Relaxed point defects in Cu2CdGe3S8 (P-4)

Each is one defect in a periodic cell, named by the atoms that it adds and removes. Nearby atoms may have rearranged, and its site needn't be the most stable one. Unless it was free, the lattice is the bulk crystal's, which may come from another functional.

One S vacancy (Cd4Cu8Ge12S31, charge +2), relaxed in r2SCAN:
55
Lattice="10.521 0 0 0 10.521 0 0 0 10.7378" pbc="T T T"
S 3.974 4.06 1.133
S 1.312 1.334 1.168
S 6.624 1.3 1.185
S 9.163 3.975 1.222
S 6.667 6.615 1.207
S 9.08 9.15 1.18
S 3.813 9.22 1.195
S 1.303 6.689 1.298
Ge 3.244 5.95 2.112
Cu 10.071 2.241 2.218
Cu 5.355 2.741 2.41
Cu 5.072 7.732 2.494
Ge 2.554 0.035 2.603
Ge 7.923 5.286 2.649
Cu 10.444 7.975 2.595
Ge 7.766 10.419 2.598
S 3.912 1.407 3.643
S 9.143 1.063 3.842
S 6.524 4.086 3.829
S 6.37 9.186 3.774
S 9.352 6.415 3.863
S 1.201 9.393 3.871
S 4.018 6.369 4.062
Cd 7.894 2.636 5.393
Cd 7.895 7.858 5.357
Cd 2.563 7.982 5.435
Cd 2.896 2.232 5.702
S 1.102 1.152 6.95
S 6.456 1.222 6.913
S 9.381 4.017 6.892
S 1.228 6.493 6.95
S 6.472 6.502 6.94
S 9.288 9.25 6.942
S 4.071 4.015 6.964
S 4.049 9.324 6.955
Ge 5.312 2.618 8.141
Ge 10.509 2.628 8.146
Ge 5.277 7.919 8.105
Ge 10.517 7.872 8.122
Cu 2.643 5.252 8.245
Cu 7.963 5.264 8.16
Cu 7.891 10.517 8.212
Cu 2.612 0.009 8.25
S 6.717 3.833 9.5
S 3.993 6.628 9.539
S 6.574 9.163 9.543
S 3.915 1.436 9.574
S 9.149 1.399 9.559
S 1.358 3.858 9.561
S 9.212 6.622 9.565
S 1.293 9.136 9.55
Ge 5.429 5.265 10.61
Ge 5.225 0.005 10.716
Ge 0.054 5.257 10.728
Ge 10.456 10.493 10.72

One S vacancy (Cd4Cu8Ge12S31), relaxed in r2SCAN:
55
Lattice="10.521 0 0 0 10.521 0 0 0 10.7378" pbc="T T T"
Ge 0.057 5.339 0.031
Ge 5.256 5.277 0.038
S 1.37 1.331 1.151
S 6.642 1.325 1.202
S 3.898 3.968 1.176
S 9.149 3.992 1.186
S 1.445 6.548 1.249
S 6.673 6.614 1.201
S 3.878 9.205 1.195
S 9.151 9.173 1.194
Cu 10.191 2.347 2.207
Cu 5.297 2.696 2.455
Cu 0.059 7.884 2.486
Cu 5.245 7.873 2.496
Ge 7.898 5.285 2.629
Ge 2.592 10.505 2.593
Ge 7.865 10.479 2.602
Ge 2.495 4.997 2.866
S 3.967 1.293 3.712
S 3.997 6.45 3.745
S 9.25 1.167 3.821
S 6.51 4.085 3.827
S 9.351 6.431 3.811
S 1.235 9.343 3.845
S 6.485 9.294 3.816
Cd 2.708 7.853 5.324
Cd 7.924 7.857 5.344
Cd 7.9 2.653 5.371
Cd 2.775 2.482 5.495
S 1.156 1.251 6.909
S 6.461 1.269 6.923
S 9.307 4.043 6.947
S 4.051 4.055 6.945
S 1.24 6.527 6.925
S 6.474 6.518 6.925
S 4.06 9.284 6.92
S 9.315 9.272 6.918
Ge 5.286 2.662 8.145
Ge 10.516 2.668 8.145
Ge 0.009 7.888 8.111
Ge 5.264 7.897 8.122
Cu 2.625 0.014 8.173
Cu 2.636 5.286 8.245
Cu 7.892 5.296 8.229
Cu 7.891 10.519 8.188
S 3.92 1.409 9.531
S 9.17 1.39 9.538
S 9.203 6.667 9.549
S 1.329 9.162 9.519
S 6.574 9.173 9.532
S 1.321 3.898 9.553
S 6.597 3.912 9.55
S 3.942 6.676 9.565
Ge 5.242 0.024 10.729
Ge 10.496 10.508 10.709

One S vacancy (Cd4Cu8Ge12S31, charge +1, atomic moments summing to 0.7 μB), loosely relaxed in r2SCAN:
55
Lattice="10.521 0 0 0 10.521 0 0 0 10.7378" pbc="T T T"
S 3.967 4.071 1.149
S 1.317 1.324 1.154
S 6.642 1.314 1.181
S 9.097 3.931 1.189
S 6.69 6.596 1.206
S 3.869 9.224 1.204
S 9.082 9.152 1.19
S 1.221 6.619 1.258
Ge 3.366 6.146 2.024
Cu 10.095 2.262 2.211
Cu 5.343 2.732 2.404
Ge 2.557 0.004 2.583
Ge 7.906 5.248 2.642
Cu 5.196 7.769 2.574
Cu 10.434 7.927 2.588
Ge 7.803 10.446 2.603
S 3.908 1.384 3.63
S 9.199 1.079 3.845
S 6.515 4.059 3.841
S 1.216 9.349 3.848
S 6.419 9.258 3.826
S 9.333 6.373 3.864
S 4.052 6.294 4.104
Cd 7.906 7.841 5.35
Cd 7.901 2.618 5.382
Cd 2.627 7.918 5.374
Cd 2.891 2.234 5.673
S 1.103 1.163 6.944
S 6.43 1.228 6.888
S 9.352 4.021 6.89
S 1.225 6.505 6.937
S 6.442 6.505 6.91
S 9.292 9.252 6.92
S 4.05 4.013 6.951
S 4.024 9.316 6.951
Ge 5.292 2.622 8.131
Ge 10.503 2.64 8.136
Cu 7.915 5.27 8.145
Ge 5.262 7.918 8.099
Ge 10.505 7.864 8.113
Cu 7.879 0.002 8.173
Cu 2.62 5.248 8.237
Cu 2.598 0.004 8.253
S 9.142 1.389 9.535
S 6.695 3.831 9.483
S 3.992 6.62 9.525
S 9.157 6.631 9.52
S 1.279 9.134 9.547
S 6.576 9.17 9.523
S 3.909 1.436 9.565
S 1.309 3.869 9.557
Ge 5.402 5.238 10.633
Ge 5.238 0.023 10.709
Ge 10.503 5.267 10.731
Ge 10.447 10.491 10.715
